Relaxed surfaces of KSn2Nb3Ti6Pb3 (C2/m)

Miller indices refer to the conventional cell with roughly a = 9.7 Å, b = 6.1 Å, c = 22.2 Å, beta = 99.0°. A slab's termination, or an adsorbate's site, needn't be the most stable one. Unless it was free, the lattice is the bulk crystal's, which may come from another functional.

A (001) slab (2 K, 6 Nb, 6 Pb, 4 Sn and 12 Ti atoms), relaxed in r2SCAN+rVV10:
30
Lattice="5.7281 0 0 -2.432 5.1862 0 0 0 35.1675" pbc="T T F"
K 1.874 2.449 7.774
Pb 4.573 0.734 9.136
Pb -0.846 4.178 9.073
Pb 1.848 2.466 11.455
Ti -0.982 2.449 11.639
Ti 0.662 5.036 11.639
Nb -2.114 4.984 11.672
Ti 1.404 0.949 14.03
Sn 4.329 0.889 14.012
Ti 3.033 3.512 14.03
Nb 0.03 3.622 13.998
Ti -1.071 2.485 16.393
Sn 1.731 2.541 16.395
Nb -2.152 5.009 16.4
Ti 0.592 5.101 16.393
Sn 4.296 0.91 18.773
Ti 1.37 0.966 18.774
Ti 3.003 3.536 18.774
Nb 0.019 3.629 18.767
Ti -1.106 2.502 21.138
Ti 0.562 5.125 21.138
Sn 1.697 2.562 21.156
Nb -2.163 5.016 21.169
Ti 1.28 1.002 23.529
Ti 2.932 3.602 23.529
Nb -0.02 3.653 23.496
Pb 4.178 0.985 23.712
Pb 1.454 2.717 26.032
Pb -1.287 4.459 26.095
K 4.152 1.001 27.394

A (110) slab (4 K, 12 Nb, 12 Pb, 8 Sn and 24 Ti atoms), relaxed in r2SCAN+rVV10:
60
Lattice="5.7281 0 0 2.7148 21.9541 0 0 0 25.2487" pbc="T T F"
Sn 7.146 18.344 7.929
Pb 6.934 13.552 7.956
Ti 4.303 18.424 8.008
Sn 4.418 1.086 8.208
Ti 1.566 1.073 8.301
Pb 4.504 5.789 8.405
Ti 1.635 5.661 8.645
K 4.676 9.662 8.611
Ti 2.661 15.966 8.953
Nb 5.361 16.085 9.029
Ti 2.67 20.638 9.105
Nb 5.358 20.634 9.265
Ti 5.701 3.334 9.4
Pb 4.149 13.38 9.431
Nb 2.64 3.341 9.602
Pb 1.873 8.133 10.346
Nb 3.256 18.173 10.484
Ti 5.992 18.181 10.555
Nb 0.52 0.889 10.765
Ti 3.265 0.891 10.822
Nb 6.309 5.528 11.077
Ti 3.345 5.586 11.124
K 7.173 11.838 11.258
Pb 7.191 15.544 11.479
Ti 4.288 15.718 11.541
Sn 7.294 20.445 11.716
Ti 4.362 20.414 11.825
Sn 4.595 3.168 12.015
Ti 1.662 3.125 12.137
Pb 4.85 7.999 12.162
Pb 4.457 13.14 13.087
Ti 7.645 18.014 13.112
Sn 4.712 17.971 13.234
Ti 4.945 0.724 13.424
Sn 2.013 0.694 13.533
Ti 5.019 5.42 13.708
Pb 2.116 5.595 13.769
K 2.134 9.301 13.99
Ti 5.962 15.553 14.125
Nb 2.998 15.611 14.171
Ti 6.042 20.248 14.427
Nb 3.059 20.25 14.484
Ti 3.315 2.958 14.694
Nb 6.051 2.966 14.765
Pb 1.706 13.006 14.903
Nb 6.667 17.798 15.646
Pb 5.158 7.759 15.818
Ti 3.606 17.805 15.849
Nb 3.949 0.505 15.984
Ti 0.909 0.501 16.143
Nb 3.946 5.054 16.219
Ti 0.918 5.173 16.296
K 4.631 11.477 16.638
Ti 1.944 15.478 16.604
Pb 4.803 15.35 16.844
Ti 7.741 20.066 16.947
Sn 4.889 20.053 17.041
Ti 5.005 2.715 17.241
Sn 2.161 2.795 17.32
Pb 2.373 7.587 17.293

A (111) slab (6 K, 18 Nb, 18 Pb, 12 Sn and 36 Ti atoms), relaxed in r2SCAN+rVV10:
90
Lattice="5.7281 0 0 -0.5814 22.9516 0 0 0 33.5938" pbc="T T F"
Pb 1.189 13.506 8.104
Sn 1.413 18.224 8.962
Ti 4.296 18.26 9.058
Pb 4.11 12.899 9.181
Ti 2.693 15.705 9.254
Nb -0.384 15.758 9.372
K 1.467 10.743 10.37
Sn 1.395 22.6 10.527
Ti 4.27 22.566 10.625
Ti 2.671 20.054 10.751
Nb -0.365 20.001 10.885
Ti 0.282 17.272 11.43
Nb 3.258 17.294 11.364
Pb 1.476 14.486 11.553
Ti 4.301 14.64 11.674
Pb 2.047 4.033 11.943
Ti 4.912 3.884 12.185
Ti 3.259 1.449 12.321
Pb 4.485 11.657 12.386
Nb 0.202 1.421 12.497
Nb 3.231 21.699 12.94
Ti 0.255 21.676 12.985
K 2.266 7.411 13.155
Sn 1.566 19.117 13.18
Ti 4.357 19.074 13.262
Sn 4.713 16.303 13.922
Ti 1.9 16.355 13.876
Pb 1.761 11.011 14.045
Ti 0.231 13.703 14.065
Nb 3.008 13.732 14.134
Nb 3.857 3.109 14.512
Pb 5.165 5.787 14.457
Ti 0.893 3.144 14.561
Sn 2.142 0.585 14.773
Ti 4.928 0.529 14.882
K 4.826 9.276 15.444
Ti 1.914 20.793 15.463
Sn 4.723 20.761 15.525
Ti 0.277 18.197 15.655
Nb 3.02 18.177 15.744
Pb 2.389 5.202 16.16
Nb 0.86 15.455 16.232
Ti 3.577 15.441 16.34
Pb 4.786 12.689 16.46
Ti 1.895 12.862 16.534
Ti 2.549 2.281 17.06
Pb 5.385 2.454 17.134
Ti 0.285 22.653 17.253
Pb 2.054 9.941 17.433
Nb 3.001 22.639 17.362
Nb 0.842 19.917 17.849
Ti 3.585 19.897 17.938
K 5.345 5.867 18.149
Ti 1.948 17.301 18.131
Sn 4.867 17.333 18.069
Ti 5.243 14.614 18.712
Sn 2.301 14.558 18.821
Ti 3.55 11.999 19.033
Pb 5.006 9.356 19.137
Nb 0.586 12.033 19.082
Nb 1.435 1.411 19.46
Ti 4.212 1.44 19.528
Pb 2.682 4.131 19.549
Ti 1.962 21.739 19.718
Sn 4.877 21.791 19.672
Ti 5.233 19.02 20.332
K 2.177 7.732 20.439
Sn 2.296 18.977 20.414
Ti 3.607 16.418 20.609
Nb 0.63 16.395 20.654
Nb 4.241 13.722 21.097
Pb -0.042 3.486 21.208
Ti 1.184 13.694 21.273
Ti 5.26 11.258 21.408
Pb 2.396 11.11 21.651
Ti 0.143 0.503 21.92
Pb 2.967 0.657 22.041
Nb 0.604 20.8 22.23
Ti 3.579 20.822 22.163
Nb 4.227 18.093 22.709
Ti 1.191 18.04 22.843
Ti 5.32 15.528 22.968
Sn 2.467 15.494 23.067
K 2.976 4.4 23.223
Nb 4.246 22.336 24.222
Ti 1.169 22.39 24.34
Pb 0.334 2.244 24.412
Ti -0.434 19.835 24.536
Sn 2.448 19.87 24.632
Pb 3.254 1.637 25.49

A (111) slab (10 K, 30 Nb, 30 Pb, 20 Sn and 60 Ti atoms), relaxed in r2SCAN+rVV10:
150
Lattice="5.7281 0 0 -0.5814 22.9516 0 0 0 43.4847" pbc="T T F"
Pb 1.207 13.555 7.759
Sn 1.418 18.081 9.021
Pb 4.15 12.929 9.063
Ti 4.3 18.133 9.102
Ti 2.667 15.538 9.388
Nb -0.367 15.623 9.493
K 1.426 11.026 10.39
Sn 1.407 22.509 10.464
Ti 4.282 22.467 10.559
Ti 2.672 19.966 10.751
Nb -0.36 19.918 10.888
Nb 3.256 17.223 11.44
Ti 0.269 17.223 11.518
Pb 1.463 14.436 11.704
Pb 2.076 4.006 11.781
Ti 4.287 14.562 11.8
Ti 4.938 3.845 12.018
Ti 3.274 1.41 12.203
Nb 0.218 1.38 12.383
Pb 4.461 11.63 12.519
K 2.294 7.483 12.94
Ti 0.262 21.647 12.942
Nb 3.24 21.667 12.897
Sn 1.57 19.096 13.211
Ti 4.361 19.039 13.294
Ti 1.89 16.348 13.971
Sn 4.702 16.282 14.022
Pb 5.198 5.805 14.239
Pb 1.735 11.018 14.19
Ti 0.216 13.691 14.226
Nb 3.002 13.723 14.298
Nb 3.878 3.118 14.354
Ti 0.921 3.157 14.396
Sn 2.156 0.597 14.676
Ti 4.943 0.544 14.78
Ti 1.927 20.825 15.445
K 4.774 9.237 15.511
Sn 4.734 20.792 15.505
Ti 0.279 18.225 15.703
Nb 3.023 18.211 15.798
Pb 2.432 5.262 15.944
Nb 0.847 15.487 16.347
Ti 3.563 15.479 16.468
Pb 4.772 12.707 16.624
Ti 1.877 12.885 16.701
Ti 2.587 2.356 16.897
Pb 5.423 2.534 16.976
Ti 0.3 22.722 17.187
Nb 3.021 22.717 17.289
Pb 2.037 9.957 17.549
Nb 0.847 20.012 17.854
Ti 3.59 19.991 17.944
K 5.427 6.004 17.979
Sn 4.87 17.421 18.131
Ti 1.946 17.403 18.185
Sn 2.27 14.639 18.943
Ti 5.195 14.676 18.888
Pb 5.021 9.382 19.209
Nb 0.566 12.084 19.241
Ti 3.514 12.061 19.171
Nb 1.455 1.541 19.319
Pb 2.734 4.252 19.299
Ti 4.235 1.577 19.376
Sn 4.888 21.946 19.622
Ti 1.964 21.907 19.662
Sn 2.294 19.167 20.434
Ti 5.22 19.185 20.383
K 2.315 7.617 20.493
Ti 3.573 16.596 20.618
Nb 0.588 16.577 20.714
Pb -0.011 3.696 20.962
Nb 4.138 13.86 21.266
Ti 1.132 13.864 21.382
Pb 2.323 11.092 21.568
Ti 5.156 11.248 21.643
Ti 0.151 0.771 21.842
Pb 2.984 0.927 21.917
Ti 3.594 21.107 22.103
Nb 0.588 21.11 22.219
Pb 5.318 8.323 22.522
Nb 4.138 18.394 22.771
Ti 1.153 18.375 22.867
K 2.992 4.402 22.992
Sn 2.432 15.804 23.051
Ti 5.234 15.786 23.102
Ti 2.762 13.064 23.822
Sn -0.162 13.024 23.863
Ti 1.072 10.442 24.109
Pb 2.574 7.767 24.186
Nb 3.852 10.478 24.165
Nb 4.16 22.887 24.244
Pb 0.286 2.638 24.276
Ti 1.212 22.91 24.314
Sn 2.456 20.332 24.542
Ti -0.469 20.295 24.597
Ti 2.78 17.568 25.3
Sn -0.144 17.55 25.354
K -0.12 6.015 25.506
Ti 1.136 14.98 25.54
Nb 3.879 14.959 25.631
Pb 3.27 2.062 25.936
Nb 1.705 12.254 26.196
Ti 4.426 12.249 26.298
Pb -0.116 9.485 26.509
Ti 2.72 9.663 26.587
Ti 2.849 22.085 26.784
Pb -0.046 22.264 26.86
Ti 1.163 19.492 27.017
Nb 3.879 19.484 27.138
Pb 2.875 6.758 27.541
Nb 1.703 16.76 27.687
Ti 4.447 16.746 27.782
K 0.533 2.782 27.974
Ti 2.799 14.146 28.04
Sn -0.008 14.179 27.98
Ti 0.364 11.475 28.705
Sn 3.151 11.422 28.809
Nb 1.429 8.901 29.13
Ti 4.386 8.862 29.088
Pb 0.11 6.214 29.246
Nb 1.724 21.248 29.187
Pb 3.573 1.001 29.295
Ti 4.51 21.28 29.259
Ti 2.836 18.622 29.514
Sn 0.024 18.689 29.463
Ti 0.365 15.932 30.191
Sn 3.156 15.875 30.274
K 3.013 4.536 30.545
Ti 4.464 13.323 30.543
Nb 1.486 13.304 30.588
Pb 0.846 0.389 30.966
Nb 5.089 10.639 31.102
Ti 2.033 10.609 31.282
Ti 0.37 8.175 31.466
Pb 3.231 8.013 31.704
Ti 0.439 20.408 31.684
Pb 3.262 20.534 31.781
Nb 1.47 17.747 32.045
Ti 4.457 17.748 31.967
Nb 5.086 15.053 32.596
Ti 2.054 15.005 32.734
Ti 0.444 12.503 32.926
Sn 3.319 12.462 33.021
K 3.881 0.994 33.095
Nb 5.093 19.347 33.992
Ti 2.059 19.432 34.096
Ti 0.426 16.837 34.382
Pb 0.576 22.042 34.422
Sn 3.308 16.89 34.464
Pb 3.519 21.416 35.726

A (22-1) slab (8 K, 24 Nb, 24 Pb, 16 Sn and 48 Ti atoms), relaxed in r2SCAN+rVV10 with the first 55 atoms held:
120
Lattice="5.7281 0 0 -2.7305 43.8068 0 0 0 27.6921" pbc="T T F"
Sn 4.612 3.74 11.647
Ti 1.687 3.725 11.707
Ti 0.303 25.627 11.677
Nb 3.028 25.663 11.785
Ti 0.275 20.888 11.891
Ti -1.079 42.793 11.909
Sn 1.847 42.792 11.857
Nb 3.018 20.9 11.98
Ti 0.199 16.14 12.144
Pb 2.155 30.584 12.145
Pb 1.729 37.856 12.128
Ti -1.169 38.043 12.139
Nb 2.981 16.182 12.19
K 1.71 34.187 12.285
K 2.152 10.03 12.962
Ti 5.031 6.175 13.108
Pb 2.133 6.361 13.119
Pb 1.707 13.633 13.102
Nb 0.88 28.036 13.057
Ti 3.663 28.078 13.104
Ti 4.941 1.425 13.338
Nb 0.844 23.318 13.267
Sn 2.015 1.425 13.39
Ti 3.587 23.329 13.357
Nb 0.834 18.555 13.462
Ti 2.175 40.492 13.541
Ti 3.559 18.59 13.57
Sn -0.75 40.478 13.601
Pb -0.586 30.62 13.887
Pb -0.997 35.604 13.951
Sn -0.833 25.746 14.238
Ti 3.316 3.827 14.268
Ti 1.97 25.731 14.298
Nb 0.313 3.862 14.376
Sn -0.868 20.992 14.448
Ti 1.935 20.992 14.5
Ti 0.557 42.895 14.482
Nb -2.428 42.906 14.571
Pb 5.168 8.784 14.736
Pb -0.986 16.056 14.719
Ti 1.844 16.242 14.73
Ti 0.482 38.146 14.735
Nb 3.264 38.188 14.781
K 4.724 12.387 14.876
Nb 3.894 6.235 15.648
K 2.434 32.036 15.553
Ti 0.948 6.277 15.695
Ti -0.414 28.181 15.699
Pb 2.416 28.368 15.71
Pb 1.99 35.639 15.693
Ti 0.872 1.529 15.948
Nb 3.858 1.517 15.858
Ti -0.505 23.431 15.929
Sn 2.298 23.431 15.981
Nb 1.117 40.561 16.053
K 4.725 9.146 7.563
Pb 4.491 5.731 7.706
Ti 1.631 5.79 8.009
Sn 4.434 1.187 8.084
Ti 1.584 1.182 8.177
Sn 1.697 40.306 8.304
Ti -1.149 40.385 8.369
Pb 1.482 35.55 8.817
Ti 0 3.54 9.049
Nb 2.667 3.594 9.206
Ti 2.962 42.703 9.243
Pb 1.881 8.46 9.43
Nb -0.079 42.724 9.391
Ti 2.937 38.045 9.569
Nb -0.092 38.167 9.622
K 1.554 12.146 9.854
K -0.79 31.687 10.097
Pb -1.307 35.503 10.29
Nb 0.595 5.969 10.439
Pb -0.908 27.925 10.364
Ti 3.352 6.03 10.474
Nb 0.533 1.291 10.649
Ti 3.29 1.31 10.708
Sn -0.972 23.222 10.727
Ti 1.954 27.937 10.657
Ti 1.903 23.215 10.816
Sn -1.004 18.447 10.932
Nb -2.195 40.392 10.865
Ti 0.545 40.413 10.934
Ti 1.889 18.493 11.014
Pb 4.861 8.559 11.236
Pb 4.456 13.713 11.32
Ti -0.526 18.71 16.065
Sn 2.263 18.717 16.183
Ti -1.928 40.613 16.211
Pb 2.379 8.823 16.297
Pb 2.033 13.923 16.659
Ti 4.988 3.915 16.823
Sn 2.147 3.964 16.901
Ti 3.602 25.813 16.899
Nb 0.612 25.828 16.972
Ti 2.237 43.013 17.034
Ti 3.601 21.119 17.129
Sn -0.614 43.009 17.112
Nb 0.624 21.124 17.186
Ti 2.18 38.291 17.188
Ti 3.526 16.44 17.326
Nb 0.551 16.479 17.381
Pb -0.276 30.718 17.547
Pb -0.686 38.298 17.471
K -0.792 34.537 17.75
Nb -1.492 28.052 18.217
Ti 1.207 28.174 18.269
Pb -0.808 13.921 18.425
Nb 4.229 23.493 18.449
Nb 4.227 18.818 18.598
Ti 1.189 23.51 18.598
Ti 1.164 18.845 18.791
Pb 2.664 30.668 19.018
Ti -0.432 25.83 19.469
Sn 2.45 25.911 19.53
Ti -0.426 21.207 19.658
Sn 2.448 21.21 19.748
Ti -0.506 16.617 19.799
Pb 2.363 16.452 20.012

A (20-1) slab (6 K, 18 Nb, 18 Pb, 12 Sn and 36 Ti atoms), relaxed in r2SCAN+rVV10:
90
Lattice="6.145 0 0 -3.0725 21.9459 0 0 0 30.1426" pbc="T T F"
Pb 0 8.786 8.24
Sn 0 4.13 8.256
Sn 3.073 21.495 8.56
Nb 3.073 4.199 8.795
Ti 1.566 6.422 8.913
Ti 4.579 6.422 8.913
K 3.073 13.037 8.979
Pb 3.073 16.768 8.999
Nb 0 21.553 9.043
Ti 1.526 1.885 9.232
Ti 4.619 1.885 9.232
Pb 3.073 9.199 9.316
Nb 0 17.122 9.488
Ti -1.559 19.261 9.506
Ti 1.559 19.261 9.506
Pb 0 14.441 10.695
Ti 1.46 4.395 10.995
Ti 4.685 4.395 10.995
K 0 10.82 11.145
Nb 3.073 6.708 11.176
Pb 0 7.06 11.272
Ti -1.578 21.63 11.284
Ti 1.578 21.63 11.284
Nb 3.073 2.033 11.465
Ti -1.524 16.907 11.635
Ti 1.524 16.907 11.635
Sn 0 2.068 11.69
Nb 0 19.288 11.765
Sn 3.073 19.284 12.007
Pb 3.073 14.45 12.369
Pb 3.073 9.361 12.689
Sn 3.073 4.518 13.295
Nb 0 4.556 13.581
Sn 0 21.741 13.61
Ti 1.537 6.907 13.66
Ti 4.608 6.907 13.66
Nb 3.073 21.772 13.855
Ti 1.559 2.189 14.028
Ti 4.586 2.189 14.028
Pb 0 16.85 14.028
K 0 13.267 14.214
Nb 3.073 17.065 14.17
Pb 0 9.513 14.427
Ti -1.514 19.428 14.351
Ti 1.514 19.428 14.351
Pb 3.073 14.571 15.716
Ti 1.558 4.656 15.791
Ti 4.587 4.656 15.791
K 3.073 10.817 15.929
Nb 0 7.019 15.973
Pb 3.073 7.234 16.114
Ti -1.514 21.895 16.114
Ti 1.514 21.895 16.114
Nb 0 2.312 16.288
Sn 3.073 2.343 16.533
Ti -1.536 17.177 16.482
Ti 1.536 17.177 16.482
Nb 3.073 19.528 16.562
Sn 0 19.566 16.847
Pb 0 14.723 17.453
Pb 0 9.634 17.773
Sn 0 4.8 18.136
Nb 3.073 4.796 18.377
Sn 0 0.07 18.453
Ti 1.549 7.177 18.507
Ti 4.596 7.177 18.507
Nb 3.073 0.105 18.678
Ti 1.494 2.454 18.859
Ti 4.651 2.454 18.859
Pb 3.073 17.024 18.87
K 3.073 13.264 18.998
Nb 0 17.376 18.966
Ti -1.613 19.689 19.148
Ti 1.613 19.689 19.148
Pb 3.073 9.643 19.447
Ti 1.514 4.823 20.636
Ti 4.631 4.823 20.636
Nb 3.073 6.962 20.654
Pb 0 14.885 20.827
Ti 1.526 0.253 20.911
Ti 4.619 0.253 20.911
Nb 3.073 2.531 21.099
Pb 0 7.316 21.144
K 0 11.047 21.164
Ti -1.507 17.662 21.23
Ti 1.507 17.662 21.23
Nb 0 19.885 21.347
Sn 0 2.589 21.583
Pb 3.073 15.298 21.903
Sn 3.073 19.954 21.886

A (20-1) slab (10 K, 30 Nb, 30 Pb, 20 Sn and 60 Ti atoms), relaxed in r2SCAN+rVV10:
150
Lattice="6.145 0 0 -3.0725 21.9459 0 0 0 39.785" pbc="T T F"
Pb 0 8.824 8.177
Sn 0 4.183 8.252
Sn 3.073 21.566 8.566
Nb 3.073 4.244 8.785
Ti 1.565 6.472 8.902
Ti 4.58 6.472 8.902
K 3.073 13.114 8.934
Pb 3.073 16.84 8.977
Nb 0 21.622 9.042
Ti 1.525 1.951 9.238
Ti 4.62 1.951 9.238
Pb 3.073 9.243 9.261
Nb 0 17.21 9.472
Ti -1.562 19.336 9.511
Ti 1.562 19.336 9.511
Pb 0 14.526 10.648
Ti 1.463 4.462 10.998
Ti 4.682 4.462 10.998
K 0 10.904 11.043
Nb 3.073 6.76 11.166
Pb 0 7.122 11.248
Ti -1.576 21.706 11.293
Ti 1.576 21.706 11.293
Nb 3.073 2.105 11.473
Ti -1.526 16.99 11.617
Ti 1.526 16.99 11.617
Sn 0 2.14 11.696
Nb 0 19.367 11.769
Sn 3.073 19.363 12.012
Pb 3.073 14.533 12.323
Pb 3.073 9.437 12.615
Sn 3.073 4.594 13.306
Nb 0 4.629 13.586
Ti 1.541 6.988 13.636
Ti 4.604 6.988 13.636
Sn 0 21.819 13.62
Nb 3.073 21.843 13.867
Ti 1.55 2.267 14.036
Ti 4.595 2.267 14.036
Pb 0 16.93 14.011
K 0 13.341 14.13
Nb 3.073 17.137 14.163
Pb 0 9.589 14.282
Ti -1.518 19.503 14.36
Ti 1.518 19.503 14.36
Pb 3.073 14.627 15.681
Ti 1.557 4.756 15.805
Ti 4.588 4.756 15.805
K 3.073 10.996 15.774
Nb 0 7.117 15.963
Ti 1.56 0.015 16.127
Ti 4.585 0.015 16.127
Pb 3.073 7.36 16.083
Nb 0 2.4 16.296
Sn 3.073 2.428 16.524
Ti -1.538 17.218 16.467
Ti 1.538 17.218 16.467
Nb 3.073 19.581 16.584
Sn 0 19.613 16.849
Pb 0 14.758 17.355
Pb 0 9.771 17.548
Sn 0 4.911 18.127
Sn 0 0.148 18.448
Nb 3.073 4.94 18.389
Ti 1.536 7.315 18.474
Ti 4.609 7.315 18.474
Nb 3.073 0.168 18.683
Ti 1.519 2.562 18.849
Ti 4.626 2.562 18.849
Pb 3.073 17.159 18.857
Nb 0 17.377 18.997
Pb 3.073 9.908 19.137
K 3.073 13.535 19.065
Ti -1.557 19.76 19.169
Ti 1.557 19.76 19.169
Ti 1.515 5.037 20.616
Ti 4.63 5.037 20.616
Pb 0 14.888 20.648
K 0 11.261 20.72
Nb 3.073 7.42 20.788
Ti 1.519 0.289 20.936
Ti 4.626 0.289 20.936
Pb 0 7.638 20.928
Nb 3.073 2.683 21.102
Sn 0 2.703 21.337
Ti -1.536 17.482 21.311
Ti 1.536 17.482 21.311
Nb 0 19.856 21.396
Sn 3.073 19.886 21.658
Pb 3.073 15.025 22.237
Pb 3.073 10.039 22.43
Sn 3.073 5.184 22.936
Nb 0 5.216 23.201
Sn 3.073 0.423 23.261
Ti 1.535 7.579 23.318
Ti 4.61 7.579 23.318
Nb 0 0.451 23.489
Ti 1.56 2.835 23.658
Ti 4.585 2.835 23.658
Pb 0 17.437 23.702
Nb 3.073 17.68 23.822
K 0 13.801 24.011
Ti -1.515 20.041 23.98
Ti 1.515 20.041 23.98
Pb 0 10.169 24.104
Ti 1.554 5.294 25.425
Ti 4.591 5.294 25.425
Pb 3.073 15.207 25.503
Nb 0 7.66 25.622
Ti 1.55 0.583 25.749
Ti 4.595 0.583 25.749
K 3.073 11.456 25.655
Pb 3.073 7.867 25.774
Nb 0 2.954 25.918
Ti -1.531 17.809 26.149
Ti 1.531 17.809 26.149
Sn 3.073 2.978 26.165
Nb 3.073 20.167 26.199
Sn 0 20.203 26.479
Pb 0 15.359 27.17
Pb 0 10.263 27.462
Sn 0 5.434 27.773
Nb 3.073 5.43 28.016
Sn 0 0.71 28.089
Ti 1.546 7.807 28.168
Ti 4.599 7.807 28.168
Nb 3.073 0.746 28.312
Ti 1.496 3.091 28.492
Ti 4.649 3.091 28.492
Pb 3.073 17.675 28.537
Nb 0 18.036 28.619
K 3.073 13.893 28.742
Ti -1.609 20.335 28.787
Ti 1.609 20.335 28.787
Pb 3.073 10.27 29.136
Ti 1.511 5.46 30.274
Ti 4.634 5.46 30.274
Nb 3.073 7.586 30.313
Ti 1.525 0.9 30.547
Ti 4.62 0.9 30.547
Pb 0 15.554 30.524
Nb 3.073 3.175 30.743
Pb 0 7.957 30.808
K 0 11.682 30.851
Ti -1.507 18.325 30.883
Ti 1.507 18.325 30.883
Nb 0 20.553 31
Sn 0 3.23 31.219
Sn 3.073 20.614 31.533
Pb 3.073 15.973 31.608

A (11-2) slab (6 K, 18 Nb, 18 Pb, 12 Sn and 36 Ti atoms), relaxed in r2SCAN+rVV10 with the first 58 atoms held:
90
Lattice="5.7281 0 0 -2.1491 23.5325 0 0 0 33.1614" pbc="T T F"
Ti 3.304 2.347 12.046
Ti 1.687 4.925 12.141
Sn 4.612 4.919 12.079
K -1.004 14.147 12.271
Pb 2.133 7.88 12.603
Ti -0.697 7.7 12.655
Pb -0.56 10.7 13.329
Nb 0.549 18.748 13.306
Ti 3.495 18.693 13.276
Pb 2.016 16.035 13.376
Nb -1.598 21.408 13.723
Sn 4.577 0.501 13.849
Ti 1.127 21.477 13.813
Ti 1.652 0.519 13.898
Ti 4.941 3.293 14.44
Sn 2.015 3.31 14.489
Ti 3.316 5.867 14.525
Nb 0.313 5.936 14.615
Nb 3.894 8.596 15.032
Pb 2.427 11.309 14.962
Pb -0.725 16.644 15.009
Ti 0.948 8.651 15.062
Pb 2.31 19.464 15.735
Ti -0.588 19.644 15.683
K -0.28 13.197 16.067
Ti 2.756 22.419 16.197
Ti 3.288 1.465 16.292
Sn -0.169 22.425 16.259
Nb 0.303 1.505 16.373
Nb 3.858 4.212 16.789
Ti 0.872 4.253 16.869
Sn 2.18 6.825 16.903
Ti 4.983 6.831 16.964
K 2.292 16.053 17.095
Pb -0.299 9.786 17.427
Ti 2.599 9.606 17.478
Ti 1.063 20.599 18.099
Nb -1.883 20.654 18.13
Pb 2.736 12.606 18.153
Pb -0.416 17.94 18.199
Nb 1.698 23.313 18.546
Ti -1.305 23.383 18.636
Sn 2.145 2.407 18.672
Ti 4.948 2.424 18.721
Sn -0.417 5.216 19.313
Ti 2.509 5.198 19.264
Ti 0.884 7.773 19.348
Nb 3.609 7.842 19.439
Pb -0.005 13.215 19.785
Pb 2.571 18.549 19.832
Nb 1.462 10.502 19.855
Ti 4.244 10.557 19.886
Ti 2.708 21.55 20.507
Pb -0.122 21.37 20.558
K 3.016 15.102 20.89
Ti 2.473 0.792 21.021
Sn 5.277 0.798 21.082
Ti 0.856 3.37 21.115
Pb 4.544 5.724 7.719
Ti 1.679 5.621 7.972
Pb 2.008 8.566 8.247
Sn 4.439 1.32 9.607
Ti 1.59 1.34 9.68
Ti 0.002 3.876 9.694
Nb 2.67 3.974 9.851
Pb 4.878 9.195 9.943
Nb 0.603 6.603 10.217
Ti 3.357 6.656 10.238
K 2.103 10.998 11.071
Sn 2.282 20.45 11.374
Ti -0.547 20.528 11.42
Ti 3.557 23.043 11.441
Nb 0.518 23.116 11.575
Nb 0.547 2.272 11.957
Nb 3.613 3.445 21.204
Nb 1.493 6.133 21.587
Ti 4.182 6.207 21.72
Ti 2.559 8.722 21.741
Sn -0.271 8.8 21.787
K -0.091 18.252 22.091
Ti -1.346 22.594 22.924
Nb 1.408 22.647 22.944
Pb 2.861 20.055 23.219
Nb 1.491 1.743 23.311
Ti 4.158 1.841 23.467
Ti 2.57 4.377 23.482
Sn -0.278 4.397 23.555
Pb 0.004 20.684 24.915
Ti 2.481 0.096 25.19
Pb 3.196 23.526 25.443
